Relaxed structures: Pd(111) on HfO2(100) (polar orthorhombic hafnia structure)

The metal film is strained to fit the substrate, and the learned potential PET-MAD placed it. DFT then relaxed the substrate's upper half and the film's two nearest planes, with the rest of the film rigid.

The substrate's slab alone (32 Hf and 64 O atoms), relaxed in r2SCAN+rVV10:
96
Lattice="5.0179 0 0 0 20.1794 0 0 0 29.384" pbc="T T F"
O 0.029 1.264 5.5
O 0.029 6.309 5.5
O 0.029 11.354 5.5
O 0.029 16.399 5.5
O 2.472 3.974 5.725
O 2.472 9.019 5.725
O 2.472 14.063 5.725
O 2.472 19.108 5.725
Hf 1.206 2.541 6.446
Hf 1.206 7.586 6.446
Hf 1.206 12.631 6.446
Hf 1.206 17.676 6.446
Hf 3.811 0.1 6.627
Hf 3.811 5.145 6.627
Hf 3.811 10.19 6.627
Hf 3.811 15.235 6.627
O 2.745 1.667 7.285
O 2.745 6.712 7.285
O 2.745 11.757 7.285
O 2.745 16.802 7.285
O 0.121 3.818 7.59
O 0.121 8.863 7.59
O 0.121 13.908 7.59
O 0.121 18.953 7.59
O 0.131 1.307 8.073
O 0.131 6.352 8.073
O 0.131 11.396 8.073
O 0.131 16.441 8.073
O 2.789 4.288 8.456
O 2.789 9.333 8.456
O 2.789 14.378 8.456
O 2.789 19.423 8.456
Hf 3.814 2.564 9.026
Hf 3.814 7.609 9.026
Hf 3.814 12.653 9.026
Hf 3.814 17.698 9.026
Hf 1.154 0.035 9.335
Hf 1.154 5.08 9.335
Hf 1.154 10.125 9.335
Hf 1.154 15.17 9.335
O 2.147 1.829 9.875
O 2.147 6.874 9.875
O 2.147 11.919 9.875
O 2.147 16.964 9.875
O 4.814 3.781 10.414
O 4.814 8.826 10.414
O 4.814 13.871 10.414
O 4.814 18.916 10.414
O 4.814 1.259 10.576
O 4.814 6.303 10.576
O 4.814 11.348 10.576
O 4.814 16.393 10.576
O 2.162 4.322 11.085
O 2.162 9.367 11.085
O 2.162 14.412 11.085
O 2.162 19.457 11.085
Hf 1.155 2.553 11.652
Hf 1.155 7.598 11.652
Hf 1.155 12.642 11.652
Hf 1.155 17.687 11.652
Hf 3.812 0.032 11.956
Hf 3.812 5.077 11.956
Hf 3.812 10.122 11.956
Hf 3.812 15.166 11.956
O 2.783 1.749 12.531
O 2.783 6.794 12.531
O 2.783 11.838 12.531
O 2.783 16.883 12.531
O 0.133 3.827 12.91
O 0.133 8.872 12.91
O 0.133 13.917 12.91
O 0.133 18.962 12.91
O 0.118 1.291 13.398
O 0.118 6.336 13.398
O 0.118 11.381 13.398
O 0.118 16.426 13.398
O 2.741 4.177 13.69
O 2.741 9.222 13.69
O 2.741 14.267 13.69
O 2.741 19.312 13.69
Hf 3.81 2.615 14.357
Hf 3.81 7.66 14.357
Hf 3.81 12.705 14.357
Hf 3.81 17.749 14.357
Hf 1.206 0.012 14.536
Hf 1.206 5.057 14.536
Hf 1.206 10.102 14.536
Hf 1.206 15.146 14.536
O 2.475 1.442 15.259
O 2.475 6.487 15.259
O 2.475 11.532 15.259
O 2.475 16.576 15.259
O 0.027 3.782 15.482
O 0.027 8.827 15.482
O 0.027 13.872 15.482
O 0.027 18.917 15.482

The strained film alone (56 Pd atoms), relaxed in r2SCAN+rVV10:
56
Lattice="5.0179 0 0 0 20.1794 0 0 0 29.384" pbc="T T F"
Pd 0.753 0.057 17.903
Pd 3.262 1.499 17.903
Pd 0.753 2.94 17.903
Pd 3.262 4.381 17.903
Pd 0.753 5.823 17.903
Pd 3.262 7.264 17.903
Pd 0.753 8.706 17.903
Pd 3.262 10.147 17.903
Pd 0.753 11.588 17.903
Pd 3.262 13.03 17.903
Pd 0.753 14.471 17.903
Pd 3.262 15.912 17.903
Pd 0.753 17.354 17.903
Pd 3.262 18.795 17.903
Pd 2.422 0.056 20.047
Pd 4.931 1.497 20.047
Pd 2.422 2.939 20.047
Pd 4.931 4.38 20.047
Pd 2.422 5.822 20.047
Pd 4.931 7.263 20.047
Pd 2.422 8.704 20.047
Pd 4.931 10.146 20.047
Pd 2.422 11.587 20.047
Pd 4.931 13.028 20.047
Pd 2.422 14.47 20.047
Pd 4.931 15.911 20.047
Pd 2.422 17.353 20.047
Pd 4.931 18.794 20.047
Pd 4.094 0.055 22.163
Pd 1.585 1.497 22.163
Pd 4.094 2.938 22.163
Pd 1.585 4.379 22.163
Pd 4.094 5.821 22.163
Pd 1.585 7.262 22.163
Pd 4.094 8.704 22.163
Pd 1.585 10.145 22.163
Pd 4.094 11.586 22.163
Pd 1.585 13.028 22.163
Pd 4.094 14.469 22.163
Pd 1.585 15.911 22.163
Pd 4.094 17.352 22.163
Pd 1.585 18.793 22.163
Pd 0.749 0.055 24.409
Pd 3.258 1.497 24.409
Pd 0.749 2.938 24.409
Pd 3.258 4.379 24.409
Pd 0.749 5.821 24.409
Pd 3.258 7.262 24.409
Pd 0.749 8.704 24.409
Pd 3.258 10.145 24.409
Pd 0.749 11.586 24.409
Pd 3.258 13.028 24.409
Pd 0.749 14.469 24.409
Pd 3.258 15.911 24.409
Pd 0.749 17.352 24.409
Pd 3.258 18.793 24.409
